Relaxed structures: Ni3InSnS2

One point defect at a time was put into Ni3InSnS2: In vacancy; Sn-on-In antisite. The perfect cell has 28 atoms. Its lattice was held, and the atoms relaxed.

Ni3InSnS2 (R-3m), relaxed in OFR2 (VASP):
{"group": "R-3m", "cell": {"a": 5.365, "c": 13.25}, "sites": [["In", "3a", 0, 0, 0], ["Ni", "9d", 0, 0.5, 0.5], ["S", "6c", 0, 0, 0.2808], ["Sn", "3b", 0, 0, 0.5]]}

A neutral In vacancy in Ni3InSnS2 (R-3m), 28-atom cell, relaxed in r2SCAN (our DFT code):
{"group": "R-3m", "cell": {"a": 10.795, "c": 13.334}, "sites": [["In", "9e", 0, 0.5, 0], ["Ni", "18g", 0, 0.2502, 0.5], ["Ni", "18h", 0.0846, 0.1693, 0.1744], ["S", "6c", 0, 0, 0.281], ["S", "18h", 0.0064, 0.5032, 0.7223], ["Sn", "3b", 0, 0, 0.5], ["Sn", "9d", 0, 0.5, 0.5]]}

A neutral In vacancy in Ni3InSnS2 (R-3m), 28-atom cell, relaxed in PBEsol (our DFT code):
{"group": "R-3m", "cell": {"a": 10.68, "c": 13.245}, "sites": [["In", "9e", 0, 0.5, 0], ["Ni", "18g", 0, 0.25, 0.5], ["Ni", "18h", 0.0843, 0.1686, 0.1736], ["S", "6c", 0, 0, 0.2824], ["S", "18h", 0.007, 0.5035, 0.7207], ["Sn", "3b", 0, 0, 0.5], ["Sn", "9d", 0, 0.5, 0.5]]}

A neutral In vacancy in Ni3InSnS2 (R-3m), 28-atom cell, relaxed in OFR2 (VASP):
{"group": "R-3m", "cell": {"a": 10.73, "c": 13.25}, "sites": [["In", "9e", 0, 0.5, 0], ["Ni", "18g", 0, 0.2501, 0.5], ["Ni", "18h", 0.0844, 0.1689, 0.1743], ["S", "6c", 0, 0, 0.2826], ["S", "18h", 0.007, 0.5035, 0.7209], ["Sn", "3b", 0, 0, 0.5], ["Sn", "9d", 0, 0.5, 0.5]]}

A neutral Sn-on-In antisite in Ni3InSnS2 (R-3m), 28-atom cell, relaxed in r2SCAN (our DFT code):
{"group": "R-3m", "cell": {"a": 10.795, "c": 13.334}, "sites": [["In", "9e", 0, 0.5, 0], ["Ni", "18g", 0, 0.2501, 0.5], ["Ni", "18h", 0.0834, 0.1668, 0.1636], ["S", "6c", 0, 0, 0.2778], ["S", "18h", 0.003, 0.5015, 0.2803], ["Sn", "3a", 0, 0, 0], ["Sn", "3b", 0, 0, 0.5], ["Sn", "9d", 0, 0.5, 0.5]]}

A neutral Sn-on-In antisite in Ni3InSnS2 (R-3m), 28-atom cell, relaxed in PBEsol (our DFT code):
{"group": "R-3m", "cell": {"a": 10.68, "c": 13.245}, "sites": [["In", "9e", 0, 0.5, 0], ["Ni", "18g", 0, 0.2503, 0.5], ["Ni", "18h", 0.0833, 0.1666, 0.1643], ["S", "6c", 0, 0, 0.2799], ["S", "18h", 0.0027, 0.5013, 0.2816], ["Sn", "3a", 0, 0, 0], ["Sn", "3b", 0, 0, 0.5], ["Sn", "9d", 0, 0.5, 0.5]]}

A neutral Sn-on-In antisite in Ni3InSnS2 (R-3m), 28-atom cell, relaxed in OFR2 (VASP):
{"group": "R-3m", "cell": {"a": 10.73, "c": 13.25}, "sites": [["In", "9e", 0, 0.5, 0], ["Ni", "18g", 0, 0.2501, 0.5], ["Ni", "18h", 0.0834, 0.1669, 0.164], ["S", "6c", 0, 0, 0.2794], ["S", "18h", 0.0029, 0.5014, 0.2815], ["Sn", "3a", 0, 0, 0], ["Sn", "3b", 0, 0, 0.5], ["Sn", "9d", 0, 0.5, 0.5]]}
